Crystal record: Y2Mn3NiSi4 (P-4m2)

Y2Mn3NiSi4 was built from Y2Mn3RuSi4 (P-4m2; itself a constructed crystal) by replacing Ru by Ni.

The geometry is from PBEsol (420 eV cutoff) under symmetry constraints. Values from the hybrid HSE06, the machine-learned potential PET-OMat-S and r2SCAN follow a separate relaxation.

Computing times, on virtual CPUs of a shared AMD EPYC server
Method | k-points | One run
PBEsol | 8×8×3 | 80 s on 1 CPU
r2SCAN | 8×8×3 | 79 s on 1 CPU
HSE06 | 8×8×3 | 97 s on 8 CPUs
HISS | 8×8×3 | 94 s on 8 CPUs
PET-OMat-S | n/a | under 1 s on 1 CPU
PBEsol+DMFT (w2dynamics) | 10×10×4 | not given
One run is the wall time to compute the 10-atom cell from scratch, at fixed geometry with those k-points, plus any analysis of its bands, orbitals and charges, which differs between methods. DMFT's k-points and times are for primitive cells, which can have fewer atoms, and one run covers its bands and all the iterations of its loop.

The formation energy's elemental references include antiferromagnetic fcc Mn. HSE06 tends to make a metal's bands too wide and its moments too large, so a GGA is often nearer to measurement. The density of states is a broadened average over interpolated bands, and can be 20% or more from the value at the Fermi level itself. The spins were started parallel, and another order may lie lower.

The crystal is tetragonal (P-4m2). Its primitive cell in fractional coordinates:
a, b, c = 3.872, 3.872, 9.952 Å; α, β, γ = 90°, 90°, 90°
Si 0 0.5 0.6195
Si 0.5 0 0.3805
Si 0 0.5 0.8683
Si 0.5 0 0.1317
Mn 0 0 0
Mn 0.5 0.5 0
Mn 0.5 0.5 0.5
Y 0 0.5 0.2554
Y 0.5 0 0.7446
Ni 0 0 0.5

At 0 K, PBEsol finds no imaginary vibration at the zone centre.

Property | Method and value
Formation energy (eV/atom) | PBEsol gives −0.727, PET-OMat-S gives −0.691
Spin moment per atom (μB) | PBEsol gives 0.33, HSE06 gives 1.18, r2SCAN gives 0.83
Volume per atom (Å³) | PBEsol gives 14.92, PET-OMat-S gives 15.37
Bulk modulus (GPa) | PBEsol gives 147, PET-OMat-S gives 134
Density of states at E_F (states/eV per atom) | PBEsol gives 0.58, HSE06 gives 0.28, r2SCAN gives 0.43
Shear modulus (GPa) | PBEsol gives 82, PET-OMat-S gives 78
Debye temperature from elasticity (K) | PBEsol gives 508, PET-OMat-S gives 500
Highest phonon at Γ (cm⁻¹) | PBEsol gives 431, PET-OMat-S gives 410

It has no band gap in PBEsol. It has none in HSE06 or HISS either. Dynamical mean-field theory (PBEsol+DMFT in w2dynamics; U = 6 eV and J = 0.76 eV on Mn d; U = 8.5 eV and J = 0.93 eV on Ni d) describes the paramagnet at 600 K. Such results depend on U and J. The paramagnet is a bad metal, in which d electrons of Mn scatter too strongly to form quasiparticles, so it has no mass enhancement. It has unscreened d moments of up to 2.2 μB.